Relaxed structures from a DFT study of NiCp(NO) adsorbed on Ni/Si-terminated NiSi(010) (axes b < a < c)

They can include metastable forms and reference structures, such as a clean host or a free molecule. Learned potentials proposed many of the starting structures, and made any amorphous part.

A slab (C5H5NNi41OSi40), relaxed in rev-vdW-DF2 with the first 32 atoms held:
93
Lattice="11.2008 0 0 -5.6004 10.3126 0 0 0 25" pbc="T T F"
Ni 1.742 0.04 6
Ni 7.342 0.04 6
Si -0.473 0.931 6
Si 5.128 0.931 6
Ni 1.058 2.618 6
Ni 6.659 2.618 6
Si 3.273 3.509 6
Si 8.873 3.509 6
Ni 1.742 5.196 6
Ni 7.343 5.196 6
Si -0.473 6.087 6
Si 5.128 6.087 6
Ni 1.058 7.774 6
Ni 6.659 7.774 6
Si -2.328 8.666 6
Si 3.273 8.666 6
Si 2.328 1.647 7.682
Si 7.928 1.647 7.682
Ni -1.058 2.538 7.682
Ni 4.542 2.538 7.682
Si 0.473 4.225 7.682
Si 6.073 4.225 7.682
Ni -1.742 5.117 7.682
Ni 3.858 5.117 7.682
Si -3.273 6.803 7.682
Si 2.328 6.803 7.682
Ni -1.058 7.695 7.682
Ni 4.542 7.695 7.682
Si 0.473 9.382 7.682
Si 6.073 9.382 7.682
Ni -1.742 10.273 7.682
Ni 3.858 10.273 7.682
Ni 1.758 0.068 9.32
Ni 6.655 2.617 9.329
Si 5.15 6.052 9.341
Ni 6.662 7.778 9.33
Si -2.34 8.676 9.34
Si 3.241 8.691 9.32
Ni 7.331 0.055 9.384
Si 5.113 0.934 9.355
Si -0.477 0.963 9.351
Ni 1.049 2.639 9.376
Si 3.262 3.525 9.353
Si 8.88 3.51 9.371
Ni 1.743 5.207 9.367
Ni 7.348 5.2 9.389
Si -0.474 6.088 9.369
Ni 1.061 7.782 9.405
Ni 4.55 7.686 10.86
Si 6.079 9.413 10.942
Si 7.918 1.667 11.049
Ni 4.511 2.53 11.007
Si 0.434 4.221 11.042
Si 6.075 4.161 11.018
Ni -1.091 7.695 11.024
Si 0.408 9.404 11.044
Ni -1.764 10.272 11.046
Ni 3.892 10.288 11.043
Si 2.316 1.627 11.057
Ni -1.108 2.534 11.097
Ni -1.754 5.131 11.069
Ni 3.915 5.112 11.095
Si -3.31 6.839 11.069
Si 2.402 6.781 11.051
Ni 1.097 7.819 12.507
Ni 1.733 0.028 12.61
Ni 7.32 0.085 12.551
Ni 1.032 2.63 12.564
Ni 6.646 2.653 12.621
Ni 1.731 5.208 12.56
Ni 7.283 5.241 12.558
Ni 6.508 7.876 12.602
Si 3.229 8.693 12.595
Si -0.405 0.851 12.725
Si 5.182 0.919 12.698
Si 3.175 3.456 12.676
Si 8.764 3.521 12.732
Si -0.374 6.096 12.669
Si -2.441 8.598 12.674
Si 5.163 5.981 12.807
N 4.735 8.148 13.496
O 4.422 6.813 14.134
Ni 5.622 9.578 14.408
H 2.132 0.913 15.439
C 1.292 0.286 15.73
H -0.431 1.746 15.726
C -0.073 0.731 15.88
H -3.367 8.587 16.06
C -4.252 9.217 16.086
C 4.748 9.926 16.293
C 5.629 8.799 16.404
H 3.676 9.921 16.477
H 5.323 7.781 16.634

A slab (C5H5NNi41OSi40), relaxed in rev-vdW-DF2 with the first 32 atoms held:
93
Lattice="11.2008 0 0 -5.6004 10.3126 0 0 0 25" pbc="T T F"
Ni 1.742 0.04 6
Ni 7.342 0.04 6
Si -0.473 0.931 6
Si 5.128 0.931 6
Ni 1.058 2.618 6
Ni 6.659 2.618 6
Si 3.273 3.509 6
Si 8.873 3.509 6
Ni 1.742 5.196 6
Ni 7.343 5.196 6
Si -0.473 6.087 6
Si 5.128 6.087 6
Ni 1.058 7.774 6
Ni 6.659 7.774 6
Si -2.328 8.666 6
Si 3.273 8.666 6
Si 2.328 1.647 7.682
Si 7.928 1.647 7.682
Ni -1.058 2.538 7.682
Ni 4.542 2.538 7.682
Si 0.473 4.225 7.682
Si 6.073 4.225 7.682
Ni -1.742 5.117 7.682
Ni 3.858 5.117 7.682
Si -3.273 6.803 7.682
Si 2.328 6.803 7.682
Ni -1.058 7.695 7.682
Ni 4.542 7.695 7.682
Si 0.473 9.382 7.682
Si 6.073 9.382 7.682
Ni -1.742 10.273 7.682
Ni 3.858 10.273 7.682
Si 5.143 0.935 9.336
Si -0.468 0.965 9.342
Ni 6.665 2.621 9.338
Si 3.271 3.533 9.35
Si 5.159 6.054 9.338
Ni 6.664 7.782 9.335
Si 3.224 8.677 9.301
Ni 1.753 0.065 9.35
Ni 7.338 0.057 9.356
Ni 1.049 2.641 9.368
Si 8.885 3.502 9.383
Ni 1.733 5.198 9.361
Ni 7.355 5.201 9.383
Si -0.488 6.097 9.375
Ni 1.049 7.786 9.408
Si -2.338 8.666 9.351
Ni 4.532 7.681 10.841
Si 2.365 1.667 11.018
Ni 4.537 2.535 10.996
Si 0.421 4.198 11.046
Si 6.082 4.176 11.014
Si 2.385 6.755 11.027
Si 6.044 9.405 10.964
Ni -1.719 10.282 11.005
Ni 3.868 10.269 10.981
Si 7.901 1.632 11.069
Ni -1.116 2.507 11.12
Ni -1.768 5.138 11.061
Ni 3.925 5.116 11.093
Si -3.32 6.846 11.082
Ni -1.102 7.713 11.059
Si 0.45 9.423 11.065
Ni 1.736 0.097 12.502
Ni 1.737 5.188 12.546
Ni 1.084 7.798 12.479
Ni 1.06 2.615 12.561
Ni 6.633 2.662 12.619
Ni 7.27 5.246 12.569
Si -0.368 6.072 12.649
Ni 6.494 7.884 12.607
Si 3.199 8.646 12.561
Ni 7.343 0.08 12.664
Si -0.423 0.848 12.745
Si 5.172 0.921 12.697
Si 3.205 3.451 12.686
Si 8.756 3.531 12.705
Si -2.481 8.66 12.658
Si 5.15 5.982 12.835
N 4.697 8.143 13.483
O 4.368 6.799 14.138
Ni 4.137 9.86 14.337
H 7.464 1.055 15.335
H 9.931 2.172 15.415
C 8.38 0.547 15.624
C 9.695 1.138 15.661
H 2.102 8.782 16.125
C 2.903 9.515 16.073
C 10.61 0.164 16.185
H 0.475 0.307 16.339
C 4.275 9.284 16.413
H 4.689 8.33 16.732

A slab (C5H5NNi41OSi40), relaxed in rev-vdW-DF2 with the first 32 atoms held:
93
Lattice="11.2008 0 0 -5.6004 10.3126 0 0 0 25" pbc="T T F"
Ni 1.742 0.04 6
Ni 7.342 0.04 6
Si -0.473 0.931 6
Si 5.128 0.931 6
Ni 1.058 2.618 6
Ni 6.659 2.618 6
Si 3.273 3.509 6
Si 8.873 3.509 6
Ni 1.742 5.196 6
Ni 7.343 5.196 6
Si -0.473 6.087 6
Si 5.128 6.087 6
Ni 1.058 7.774 6
Ni 6.659 7.774 6
Si -2.328 8.666 6
Si 3.273 8.666 6
Si 2.328 1.647 7.682
Si 7.928 1.647 7.682
Ni -1.058 2.538 7.682
Ni 4.542 2.538 7.682
Si 0.473 4.225 7.682
Si 6.073 4.225 7.682
Ni -1.742 5.117 7.682
Ni 3.858 5.117 7.682
Si -3.273 6.803 7.682
Si 2.328 6.803 7.682
Ni -1.058 7.695 7.682
Ni 4.542 7.695 7.682
Si 0.473 9.382 7.682
Si 6.073 9.382 7.682
Ni -1.742 10.273 7.682
Ni 3.858 10.273 7.682
Ni 7.339 0.043 9.335
Si -0.418 0.946 9.298
Si 3.263 3.512 9.338
Si 8.873 3.544 9.344
Ni 1.739 5.197 9.337
Si 3.243 8.628 9.34
Ni 1.754 0.046 9.409
Si 5.142 0.936 9.35
Ni 1.067 2.64 9.354
Ni 6.652 2.648 9.351
Ni 7.353 5.215 9.37
Si -0.481 6.081 9.381
Si 5.13 6.114 9.351
Ni 1.046 7.784 9.38
Ni 6.67 7.779 9.36
Si -2.31 8.672 9.376
Ni 3.872 10.261 10.833
Si 7.961 1.671 10.965
Ni -1.063 2.534 10.979
Ni 4.518 2.547 11.012
Si 6.031 4.246 11.017
Ni 3.861 5.115 10.997
Si -3.223 6.777 11.048
Si 2.313 6.754 11.016
Si 6.014 9.328 11.025
Si 2.349 1.691 11.064
Si 0.501 4.214 11.066
Ni -1.683 5.09 11.118
Ni -1.033 7.71 11.065
Ni 4.473 7.69 11.098
Si 0.518 9.419 11.08
Ni -1.701 10.295 11.051
Ni 1.716 0.06 12.475
Ni 6.668 2.678 12.5
Ni 7.505 0.149 12.604
Si -0.4 0.91 12.555
Si 5.285 0.926 12.643
Ni 1.764 5.242 12.624
Ni 7.338 5.191 12.559
Ni 1.125 7.826 12.572
Ni 6.661 7.765 12.55
Si -2.433 8.65 12.648
Ni 1.053 2.659 12.661
Si 8.828 3.428 12.745
Si 3.224 3.502 12.705
Si 5.192 6.025 12.69
Si -0.359 6.111 12.71
Si 3.244 8.562 12.837
N 9.306 0.409 13.481
O 4.034 9.379 14.136
Ni 9.874 2.124 14.335
H 0.896 3.72 15.308
H -1.614 4.73 15.439
C 0.007 3.17 15.607
C -1.331 3.706 15.672
C -0.051 1.819 16.049
H 0.782 1.121 16.085
C 9.007 2.689 16.201
C 9.796 1.526 16.406
H 7.939 2.785 16.374
H 9.427 0.553 16.723

A slab (C5H5NNi41OSi40), relaxed in rev-vdW-DF2 with the first 32 atoms held:
93
Lattice="11.2008 0 0 -5.6004 10.3126 0 0 0 25" pbc="T T F"
Ni 1.742 0.04 6
Ni 7.342 0.04 6
Si -0.473 0.931 6
Si 5.128 0.931 6
Ni 1.058 2.618 6
Ni 6.659 2.618 6
Si 3.273 3.509 6
Si 8.873 3.509 6
Ni 1.742 5.196 6
Ni 7.343 5.196 6
Si -0.473 6.087 6
Si 5.128 6.087 6
Ni 1.058 7.774 6
Ni 6.659 7.774 6
Si -2.328 8.666 6
Si 3.273 8.666 6
Si 2.328 1.647 7.682
Si 7.928 1.647 7.682
Ni -1.058 2.538 7.682
Ni 4.542 2.538 7.682
Si 0.473 4.225 7.682
Si 6.073 4.225 7.682
Ni -1.742 5.117 7.682
Ni 3.858 5.117 7.682
Si -3.273 6.803 7.682
Si 2.328 6.803 7.682
Ni -1.058 7.695 7.682
Ni 4.542 7.695 7.682
Si 0.473 9.382 7.682
Si 6.073 9.382 7.682
Ni -1.742 10.273 7.682
Ni 3.858 10.273 7.682
Ni 1.758 0.068 9.32
Ni 6.655 2.617 9.329
Si 5.15 6.052 9.341
Ni 6.662 7.778 9.331
Si -2.34 8.676 9.34
Si 3.241 8.691 9.32
Ni 7.331 0.055 9.384
Si 5.114 0.934 9.355
Si -0.477 0.963 9.351
Ni 1.049 2.639 9.376
Si 3.262 3.525 9.353
Si 8.88 3.51 9.372
Ni 1.743 5.207 9.367
Ni 7.348 5.2 9.389
Si -0.473 6.087 9.368
Ni 1.062 7.782 9.405
Ni 4.551 7.686 10.861
Si 6.079 9.413 10.942
Si 7.918 1.666 11.049
Ni 4.512 2.53 11.007
Si 0.435 4.22 11.043
Si 6.075 4.161 11.018
Ni -1.09 7.694 11.022
Si 0.409 9.404 11.044
Ni -1.763 10.271 11.045
Ni 3.893 10.288 11.044
Si 2.317 1.627 11.056
Ni -1.108 2.534 11.098
Ni -1.753 5.13 11.069
Ni 3.916 5.112 11.095
Si -3.309 6.838 11.068
Si 2.402 6.782 11.051
Ni 1.097 7.819 12.507
Ni 1.737 0.028 12.609
Ni 7.32 0.085 12.552
Ni 1.033 2.629 12.564
Ni 6.646 2.653 12.621
Ni 1.732 5.208 12.56
Ni 7.283 5.241 12.558
Ni 6.509 7.876 12.601
Si 3.23 8.694 12.597
Si -0.403 0.85 12.728
Si 5.181 0.919 12.698
Si 3.176 3.456 12.676
Si 8.764 3.521 12.731
Si -0.374 6.096 12.668
Si -2.438 8.597 12.672
Si 5.164 5.982 12.808
N 4.736 8.15 13.498
O 4.424 6.814 14.135
Ni 5.631 9.578 14.407
H 2.31 0.69 15.435
C 1.405 0.161 15.726
H -0.148 1.798 15.685
C 0.095 0.752 15.857
H -3.485 8.374 16.08
C -4.294 9.1 16.093
C 4.795 10.046 16.286
C 5.545 8.833 16.41
H 3.73 10.164 16.467
H 5.131 7.856 16.649

A slab (C5H5NNi41OSi40), relaxed in rev-vdW-DF2 with the first 32 atoms held:
93
Lattice="11.2008 0 0 -5.6004 10.3126 0 0 0 25" pbc="T T F"
Ni 1.742 0.04 6
Ni 7.342 0.04 6
Si -0.473 0.931 6
Si 5.128 0.931 6
Ni 1.058 2.618 6
Ni 6.659 2.618 6
Si 3.273 3.509 6
Si 8.873 3.509 6
Ni 1.742 5.196 6
Ni 7.343 5.196 6
Si -0.473 6.087 6
Si 5.128 6.087 6
Ni 1.058 7.774 6
Ni 6.659 7.774 6
Si -2.328 8.666 6
Si 3.273 8.666 6
Si 2.328 1.647 7.682
Si 7.928 1.647 7.682
Ni -1.058 2.538 7.682
Ni 4.542 2.538 7.682
Si 0.473 4.225 7.682
Si 6.073 4.225 7.682
Ni -1.742 5.117 7.682
Ni 3.858 5.117 7.682
Si -3.273 6.803 7.682
Si 2.328 6.803 7.682
Ni -1.058 7.695 7.682
Ni 4.542 7.695 7.682
Si 0.473 9.382 7.682
Si 6.073 9.382 7.682
Ni -1.742 10.273 7.682
Ni 3.858 10.273 7.682
Si 5.167 0.94 9.314
Si -0.474 0.966 9.346
Ni 6.68 2.64 9.349
Si 3.252 3.532 9.32
Si 5.161 6.053 9.32
Ni 6.658 7.778 9.333
Si -2.353 8.649 9.344
Si 3.244 8.677 9.324
Ni 1.744 0.057 9.356
Ni 7.351 0.054 9.367
Ni 1.036 2.642 9.368
Si 8.908 3.52 9.396
Ni 1.725 5.205 9.367
Ni 7.359 5.205 9.384
Si -0.491 6.086 9.382
Ni 1.055 7.773 9.405
Ni 4.537 2.544 10.948
Ni 4.549 7.658 10.884
Ni -1.724 10.278 10.931
Si 2.38 1.69 10.983
Si 6.057 4.223 11.034
Ni 3.885 5.09 11.018
Si 2.396 6.777 11.05
Si 0.411 9.385 11.021
Si 6.06 9.378 10.986
Ni 3.884 10.304 10.997
Si 7.922 1.651 11.058
Si 0.441 4.199 11.067
Ni -1.746 5.14 11.107
Si -3.348 6.843 11.107
Ni -1.109 7.689 11.057
Ni -1.109 2.526 11.159
Ni 1.841 0.108 12.448
Ni 7.289 0.066 12.53
Ni 1.123 7.828 12.524
Ni 1.083 2.599 12.573
Ni 6.59 2.643 12.578
Ni 1.777 5.186 12.559
Ni 7.274 5.252 12.579
Si 3.275 8.715 12.573
Si -0.323 0.79 12.742
Si 5.125 0.902 12.654
Si 3.229 3.427 12.682
Si 8.706 3.513 12.712
Si 5.122 6.016 12.707
Si -0.316 6.092 12.659
Ni 6.443 7.929 12.723
Si -2.446 8.659 12.663
N 4.778 8.7 13.616
O 4.915 10.092 14.124
Ni 5.069 7.189 14.661
H 5.374 4.512 15.528
C 5.225 5.529 15.884
H 2.98 5.731 15.913
C 3.957 6.167 16.106
H 7.33 6.261 16.201
C 6.261 6.449 16.264
C 4.219 7.484 16.576
C 5.642 7.655 16.676
H 3.473 8.246 16.786
H 6.149 8.57 16.972
